Relaxed crystal structures

Zr3Os3Si2B (P-62m), relaxed in r2SCAN:
{"group": "P-62m", "cell": {"a": 6.68, "c": 3.499}, "sites": [["Zr", "3f", 0.3949, 0, 0], ["Os", "3g", 0.7649, 0, 0.5], ["B", "1a", 0, 0, 0], ["Si", "2d", "1/3", "2/3", 0.5]]}

Zr3Re3Si2B (P-62m), relaxed in r2SCAN:
{"group": "P-62m", "cell": {"a": 6.856, "c": 3.367}, "sites": [["Zr", "3f", 0.3882, 0, 0], ["Re", "3g", 0.7596, 0, 0.5], ["B", "1a", 0, 0, 0], ["Si", "2d", "1/3", "2/3", 0.5]]}

Zr3Os3SiB2 (P-62m), relaxed in r2SCAN:
{"group": "P-62m", "cell": {"a": 6.63, "c": 3.382}, "sites": [["Zr", "3f", 0.4195, 0, 0], ["Os", "3g", 0.7445, 0, 0.5], ["Si", "1a", 0, 0, 0], ["B", "2d", "1/3", "2/3", 0.5]]}

Zr3Os3AlSi2 (P-62m), relaxed in r2SCAN:
{"group": "P-62m", "cell": {"a": 6.707, "c": 3.735}, "sites": [["Zr", "3f", 0.4203, 0, 0], ["Os", "3g", 0.7485, 0, 0.5], ["Al", "1a", 0, 0, 0], ["Si", "2d", "1/3", "2/3", 0.5]]}

Zr3TaOs3Si2 (P-62m), relaxed in r2SCAN:
{"group": "P-62m", "cell": {"a": 6.582, "c": 4.073}, "sites": [["Zr", "3f", 0.4525, 0, 0], ["Os", "3g", 0.7463, 0, 0.5], ["Ta", "1a", 0, 0, 0], ["Si", "2d", "1/3", "2/3", 0.5]]}

Zr3TiOs3Si2 (P-62m), relaxed in r2SCAN:
{"group": "P-62m", "cell": {"a": 6.607, "c": 3.952}, "sites": [["Zr", "3f", 0.4467, 0, 0], ["Os", "3g", 0.7484, 0, 0.5], ["Ti", "1a", 0, 0, 0], ["Si", "2d", "1/3", "2/3", 0.5]]}

Zr3WOs3Si2 (P-62m), relaxed in r2SCAN:
{"group": "P-62m", "cell": {"a": 6.55, "c": 4.051}, "sites": [["Zr", "3f", 0.445, 0, 0], ["Os", "3g", 0.7502, 0, 0.5], ["W", "1a", 0, 0, 0], ["Si", "2d", "1/3", "2/3", 0.5]]}

Zr3Os3Ge2B (P-62m), relaxed in r2SCAN:
{"group": "P-62m", "cell": {"a": 6.771, "c": 3.496}, "sites": [["Zr", "3f", 0.3905, 0, 0], ["Os", "3g", 0.769, 0, 0.5], ["B", "1a", 0, 0, 0], ["Ge", "2d", "1/3", "2/3", 0.5]]}
